Relaxed surfaces of Y2Si (I4/mmm)

Miller indices refer to the conventional cell with roughly a = 4.3 Å, c = 15.7 Å. A slab's termination, or an adsorbate's site, needn't be the most stable one. Unless it was free, the lattice is the bulk crystal's, which may come from another functional.

A (001) slab (4 Si and 8 Y atoms, net moment 1.7 μB), relaxed in r2SCAN:
12
Lattice="4.3757 0 0 0 4.3757 0 0 0 29.0023" pbc="T T F"
Y 0 0 7.763
Si 2.188 2.188 8.356
Y 2.188 0 10.506
Y 0 2.188 10.506
Si 2.188 2.188 12.634
Y 0 0 13.419
Y 2.188 2.188 15.583
Si 0 0 16.368
Y 2.188 0 18.497
Y 0 2.188 18.497
Si 0 0 20.646
Y 2.188 2.188 21.24

A (110) slab (8 Si and 16 Y atoms, net moment 5 μB), relaxed in r2SCAN with the first 10 atoms held:
24
Lattice="6.1881 0 0 -3.0941 7.9445 0 0 0 27.6762" pbc="T T F"
Si 3.094 2.123 12.291
Y 0 2.879 12.291
Y 3.094 5.066 12.291
Si 0 5.822 12.291
Y 1.547 0 13.838
Y 4.641 0 13.838
Si 0 2.123 15.385
Y 3.094 2.879 15.385
Y 0 5.066 15.385
Si 3.094 5.822 15.385
Y 0.618 0 7.679
Si 0.017 2.215 9.297
Si 3.111 5.73 9.297
Y 3.061 2.841 9.403
Y -0.033 5.103 9.403
Y 4.628 0 10.543
Y 1.54 0 10.755
Y 4.634 0 16.922
Y 1.534 0 17.133
Y -0.033 2.841 18.273
Y 3.061 5.103 18.273
Si 3.111 2.215 18.379
Si 0.017 5.73 18.379
Y 3.712 0 19.997

A (112) slab (8 Si and 16 Y atoms, net moment 8 μB), relaxed in r2SCAN:
24
Lattice="6.1881 0 0 0 8.5258 0 0 0 25.2919" pbc="T T F"
Si 0 1.972 7.816
Y 1.52 8.033 8.129
Y 4.668 8.033 8.129
Y 3.094 2.643 8.187
Y 0 4.648 8.875
Si 3.094 5.452 8.985
Si 3.094 0.816 10.476
Y 0 1.529 10.812
Y 1.555 6.826 11.164
Y 4.633 6.826 11.164
Y 3.094 3.596 11.684
Si 0 4.323 11.91
Si 0 8.237 13.382
Y 3.094 0.438 13.608
Y 1.555 5.734 14.128
Y 4.633 5.734 14.128
Y 0 2.505 14.48
Si 3.094 3.218 14.816
Si 3.094 7.108 16.307
Y 0 7.912 16.417
Y 3.094 1.392 17.105
Y 1.52 4.527 17.163
Y 4.668 4.527 17.163
Si 0 2.062 17.475

A (101) slab (12 Si and 24 Y atoms, net moment 9.7 μB), relaxed in r2SCAN:
36
Lattice="4.3757 0 0 0 16.4805 0 0 0 27.9558" pbc="T T F"
Y 0 0.73 7.482
Y 2.188 3.256 8.622
Y 0 11.523 8.892
Y 0 7.898 9.164
Si 2.188 6.014 9.41
Si 0 14.335 9.362
Y 2.188 16.179 9.6
Si 0 1.95 10.183
Si 2.188 10.241 10.254
Y 0 4.831 11.193
Y 2.188 13.068 11.281
Y 2.188 7.67 11.744
Y 0 15.906 11.879
Y 2.188 2.155 12.603
Y 0 10.397 12.565
Si 2.188 5.032 13.454
Si 0 13.263 13.526
Y 0 7.091 13.973
Y 2.188 15.307 13.983
Si 2.188 9.135 14.43
Si 0 0.885 14.502
Y 0 3.762 15.352
Y 2.188 12 15.391
Y 2.188 6.491 16.076
Y 0 14.728 16.212
Y 0 9.329 16.675
Y 2.188 1.086 16.762
Si 0 12.156 17.702
Si 2.188 3.967 17.773
Y 0 6.218 18.356
Si 0 16.383 18.546
Si 2.188 8.063 18.594
Y 2.188 14.499 18.791
Y 2.188 10.874 19.064
Y 0 2.661 19.334
Y 2.188 5.187 20.474

A (100) slab (10 Si and 20 Y atoms, net moment 9.2 μB), relaxed in r2SCAN:
30
Lattice="4.3757 0 0 0 15.889 0 0 0 24.0513" pbc="T T F"
Y 2.188 0 7.252
Y 2.188 7.945 7.365
Si 0 2.071 7.829
Y 0 4.961 7.828
Y 0 10.928 7.828
Si 0 13.818 7.829
Si 2.188 5.838 9.734
Si 2.188 10.051 9.734
Y 0 0 9.78
Y 0 7.945 9.782
Y 2.188 2.814 9.857
Y 2.188 13.075 9.857
Y 2.188 0 12.026
Si 0 2.096 12.026
Y 0 5.077 12.026
Y 2.188 7.945 12.026
Y 0 10.812 12.026
Si 0 13.793 12.026
Y 2.188 2.814 14.195
Y 2.188 13.075 14.195
Y 0 0 14.271
Si 2.188 5.838 14.317
Y 0 7.945 14.27
Si 2.188 10.051 14.317
Si 0 2.071 16.222
Y 0 4.961 16.223
Y 0 10.928 16.223
Si 0 13.818 16.222
Y 2.188 7.945 16.687
Y 2.188 0 16.8
